Relaxed structures: F-43m GaSb(110) on Immm CsO(013)

5 cells of GaSb(110) on 3 of CsO(013), with [1-1-1] along [13-1]; the film is strained by +3.7% and −3.5% in the plane and +0.5% along its normal. The learned potential PET-MAD placed the film on the substrate, for up to three pairs of terminations. DFT then relaxed up to 6 Å on each side of the interface, with the rest of the substrate held and the rest of the film rigid, and the same atoms of each slab alone.

The interface (48 Cs, 55 Ga, 48 O and 55 Sb atoms), relaxed in r2SCAN+rVV10:
206
Lattice="2.1404 10.281 0 -12.8421 0 0 0 0 57.6" pbc="T T F"
Cs -8.609 7.293 6.594
Cs -4.328 7.293 6.594
Cs -0.048 7.293 6.594
O -10.745 5.916 7.925
O -6.464 5.916 7.925
O -2.184 5.916 7.925
O -10.743 7.325 8.471
O -6.463 7.325 8.471
O -2.182 7.325 8.471
Cs -10.72 2.928 8.654
Cs -6.439 2.928 8.654
Cs -2.159 2.928 8.654
Cs -8.596 6.006 9.944
Cs -4.315 6.006 9.944
Cs -0.034 6.006 9.944
O -8.579 1.727 10.221
O -4.298 1.727 10.221
O -0.017 1.727 10.221
O -8.577 3.157 10.674
O -4.296 3.157 10.674
O -0.015 3.157 10.674
Cs -10.707 9.099 10.937
Cs -6.427 9.099 10.937
Cs -2.146 9.099 10.937
Cs -10.713 1.789 12.172
Cs -6.432 1.789 12.172
Cs -2.151 1.789 12.172
O -8.561 7.72 12.482
O -4.281 7.72 12.482
O 0 7.72 12.482
O -8.561 9.123 13.03
O -4.281 9.123 13.03
O 0 9.123 13.03
Cs -8.561 4.765 13.345
Cs -4.281 4.765 13.345
Cs 0 4.765 13.345
Cs -10.702 7.744 14.491
Cs -6.421 7.744 14.491
Cs -2.14 7.744 14.491
O -10.702 3.385 14.806
O -6.421 3.385 14.806
O -2.14 3.385 14.806
O -10.702 4.788 15.354
O -6.421 4.788 15.354
O -2.14 4.788 15.354
Cs -10.702 0.43 15.669
Cs -6.421 0.43 15.669
Cs -2.14 0.43 15.669
Cs -8.561 3.409 16.815
Cs -4.281 3.409 16.815
Cs 0 3.409 16.815
O -10.702 9.331 17.13
O -6.421 9.331 17.13
O -2.14 9.331 17.13
O -8.561 0.453 17.678
O -4.281 0.453 17.678
O 0 0.453 17.678
Cs -10.702 6.375 17.993
Cs -6.421 6.375 17.993
Cs -2.14 6.375 17.993
Cs -8.561 9.355 19.139
Cs -4.281 9.355 19.139
Cs 0 9.355 19.139
O -8.561 4.996 19.453
O -4.281 4.996 19.453
O 0 4.996 19.453
O -8.573 6.383 19.969
O -4.277 6.383 19.969
O -0.003 6.379 19.98
Cs -8.591 2.049 20.369
Cs -0.027 2.047 20.369
Cs -4.296 2.052 20.37
Cs -10.72 5.008 21.624
Cs -6.434 5.026 21.595
Cs -2.151 5.022 21.631
O -10.742 0.714 21.915
O -6.447 0.724 21.904
O -2.164 0.703 21.918
O -10.739 2.141 22.289
O -2.161 2.13 22.293
O -6.448 2.152 22.274
Cs -4.294 8.194 22.436
Cs -8.691 8.178 22.479
Cs -0.019 8.152 22.513
O -6.47 6.899 23.751
O -10.783 6.789 23.943
O -2.184 6.882 23.896
Cs -8.593 0.899 23.966
Cs -4.321 0.904 23.969
Cs -0.038 0.887 23.98
O -6.512 8.254 24.326
O -2.177 8.259 24.414
O -10.75 8.143 24.504
Cs -8.524 6.628 25.721
Cs -4.396 6.936 25.72
Cs -0.108 6.88 25.93
Sb -1.245 1.614 28.695
Sb -8.525 3.676 28.702
Sb -4.653 9.84 28.697
Sb -10.247 7.848 28.821
Sb -2.902 5.7 28.867
Ga -8.795 1.151 29.468
Ga -3.217 3.177 29.541
Ga -10.486 5.299 29.522
Ga 0.591 9.421 29.548
Ga -4.903 7.345 29.564
Ga -0.032 2.01 31.077
Ga -7.316 4.072 31.076
Ga -3.489 10.229 31.093
Sb -10.64 0.513 31.214
Sb -5.104 2.542 31.218
Sb 0.503 4.605 31.226
Ga -1.703 6.125 31.191
Sb -6.803 6.672 31.219
Ga -9.017 8.198 31.158
Sb -1.259 8.734 31.243
Sb -1.413 1.539 33.323
Sb -8.684 3.593 33.326
Sb -4.856 9.755 33.334
Ga -9.206 1 33.392
Ga -3.645 3.035 33.384
Ga -10.904 5.094 33.397
Sb -3.145 5.636 33.36
Ga -5.359 7.157 33.391
Sb -10.422 7.7 33.354
Ga 0.21 9.229 33.395
Sb -10.65 0.501 35.539
Ga -0.024 2.021 35.54
Sb -5.085 2.557 35.539
Ga -7.301 4.077 35.54
Sb 0.48 4.613 35.539
Ga -1.736 6.134 35.54
Sb -6.798 6.669 35.539
Ga -9.014 8.19 35.54
Sb -1.233 8.725 35.539
Ga -3.449 10.246 35.54
Ga -9.228 0.993 37.711
Sb -1.447 1.529 37.711
Ga -3.663 3.049 37.711
Sb -8.724 3.585 37.711
Ga -10.94 5.106 37.711
Sb -3.159 5.641 37.711
Ga -5.375 7.162 37.711
Sb -10.436 7.697 37.711
Ga 0.19 9.218 37.711
Sb -4.871 9.754 37.711
Sb -10.65 0.501 39.883
Ga -0.024 2.021 39.883
Sb -5.085 2.557 39.883
Ga -7.301 4.077 39.883
Sb 0.48 4.613 39.883
Ga -1.736 6.134 39.883
Sb -6.798 6.669 39.883
Ga -9.014 8.19 39.883
Sb -1.233 8.725 39.883
Ga -3.449 10.246 39.883
Ga -9.228 0.993 42.055
Sb -1.447 1.529 42.054
Ga -3.663 3.049 42.055
Sb -8.724 3.585 42.054
Ga -10.94 5.106 42.055
Sb -3.159 5.641 42.054
Ga -5.375 7.162 42.055
Sb -10.436 7.697 42.054
Ga 0.19 9.218 42.055
Sb -4.871 9.754 42.054
Sb -10.65 0.501 44.226
Ga -0.024 2.021 44.226
Sb -5.085 2.557 44.226
Ga -7.301 4.077 44.226
Sb 0.48 4.613 44.226
Ga -1.736 6.134 44.226
Sb -6.798 6.669 44.226
Ga -9.014 8.19 44.226
Sb -1.233 8.725 44.226
Ga -3.449 10.246 44.226
Ga -9.217 0.996 46.385
Sb -1.427 1.537 46.42
Ga -3.652 3.052 46.385
Sb -8.704 3.594 46.42
Ga -10.93 5.108 46.385
Sb -3.139 5.65 46.42
Ga -5.365 7.164 46.385
Sb -10.417 7.706 46.42
Ga 0.2 9.22 46.385
Sb -4.852 9.762 46.42
Sb -10.665 0.502 48.545
Sb -5.1 2.558 48.545
Sb 0.465 4.615 48.545
Sb -6.812 6.671 48.545
Sb -1.247 8.727 48.545
Ga -0.056 2.013 48.669
Ga -7.333 4.069 48.669
Ga -1.768 6.125 48.669
Ga -9.045 8.181 48.669
Ga -3.48 10.238 48.669
Ga -8.814 1.178 50.269
Ga -3.249 3.234 50.269
Ga -10.526 5.29 50.269
Ga -4.961 7.346 50.269
Ga 0.604 9.402 50.269
Sb -1.25 1.642 51.026
Sb -8.527 3.698 51.026
Sb -2.962 5.754 51.026
Sb -10.239 7.811 51.026
Sb -4.674 9.867 51.026

The strained slab of F-43m GaSb(110) alone (55 Ga and 55 Sb atoms), relaxed in r2SCAN+rVV10:
110
Lattice="2.1404 10.281 0 -12.8421 0 0 0 0 35.84" pbc="T T F"
Sb -1.241 1.634 6.781
Sb -8.519 3.693 6.781
Sb -2.956 5.747 6.783
Sb -10.23 7.805 6.78
Sb -4.667 9.862 6.782
Ga -8.816 1.172 7.531
Ga -3.25 3.225 7.531
Ga -10.528 5.284 7.53
Ga -4.963 7.34 7.531
Ga 0.602 9.394 7.531
Ga -0.058 2.006 9.146
Ga -7.335 4.063 9.146
Ga -1.77 6.118 9.147
Ga -9.047 8.175 9.146
Ga -3.482 10.231 9.146
Sb -10.667 0.498 9.258
Sb -5.102 2.554 9.258
Sb 0.463 4.61 9.258
Sb -6.814 6.667 9.258
Sb -1.249 8.723 9.258
Ga -9.22 0.995 11.425
Sb -1.433 1.536 11.381
Ga -3.655 3.051 11.425
Sb -8.711 3.593 11.381
Ga -10.932 5.107 11.425
Sb -3.146 5.648 11.381
Ga -5.367 7.164 11.425
Sb -10.422 7.705 11.38
Ga 0.198 9.219 11.425
Sb -4.858 9.761 11.38
Sb -10.658 0.504 13.577
Ga -0.032 2.025 13.577
Sb -5.093 2.56 13.577
Ga -7.309 4.081 13.577
Sb 0.472 4.617 13.577
Ga -1.744 6.137 13.577
Sb -6.805 6.673 13.577
Ga -9.021 8.193 13.577
Sb -1.24 8.729 13.577
Ga -3.456 10.25 13.577
Ga -9.235 0.997 15.749
Sb -1.454 1.532 15.748
Ga -3.67 3.053 15.749
Sb -8.732 3.588 15.748
Ga -10.948 5.109 15.749
Sb -3.167 5.645 15.748
Ga -5.383 7.165 15.749
Sb -10.444 7.701 15.748
Ga 0.182 9.222 15.749
Sb -4.879 9.757 15.748
Sb -10.658 0.504 17.92
Ga -0.032 2.025 17.92
Sb -5.093 2.56 17.92
Ga -7.309 4.081 17.92
Sb 0.472 4.617 17.92
Ga -1.744 6.137 17.92
Sb -6.805 6.673 17.92
Ga -9.021 8.193 17.92
Sb -1.24 8.729 17.92
Ga -3.456 10.25 17.92
Ga -9.235 0.997 20.092
Sb -1.454 1.532 20.092
Ga -3.67 3.053 20.092
Sb -8.732 3.588 20.092
Ga -10.948 5.109 20.092
Sb -3.167 5.645 20.092
Ga -5.383 7.165 20.092
Sb -10.444 7.701 20.092
Ga 0.182 9.222 20.092
Sb -4.879 9.757 20.092
Sb -10.658 0.504 22.263
Ga -0.032 2.025 22.264
Sb -5.093 2.56 22.263
Ga -7.309 4.081 22.264
Sb 0.472 4.617 22.263
Ga -1.744 6.137 22.264
Sb -6.805 6.673 22.263
Ga -9.021 8.193 22.264
Sb -1.24 8.729 22.263
Ga -3.456 10.25 22.264
Ga -9.225 0.999 24.423
Ga -3.66 3.055 24.423
Ga -10.937 5.112 24.423
Ga -5.372 7.168 24.423
Ga 0.193 9.224 24.423
Sb -1.435 1.541 24.457
Sb -8.712 3.597 24.457
Sb -3.147 5.653 24.457
Sb -10.424 7.71 24.457
Sb -4.859 9.766 24.457
Sb -10.672 0.506 26.582
Sb -5.107 2.562 26.582
Sb 0.458 4.618 26.582
Sb -6.82 6.674 26.582
Sb -1.255 8.731 26.582
Ga -0.063 2.016 26.707
Ga -7.34 4.072 26.707
Ga -1.776 6.129 26.707
Ga -9.053 8.185 26.707
Ga -3.488 10.241 26.707
Ga -8.821 1.181 28.307
Ga -3.257 3.237 28.307
Ga -10.534 5.293 28.307
Ga -4.969 7.35 28.307
Ga 0.596 9.406 28.307
Sb -1.257 1.645 29.063
Sb -8.534 3.702 29.063
Sb -2.97 5.758 29.063
Sb -10.247 7.814 29.063
Sb -4.682 9.87 29.063
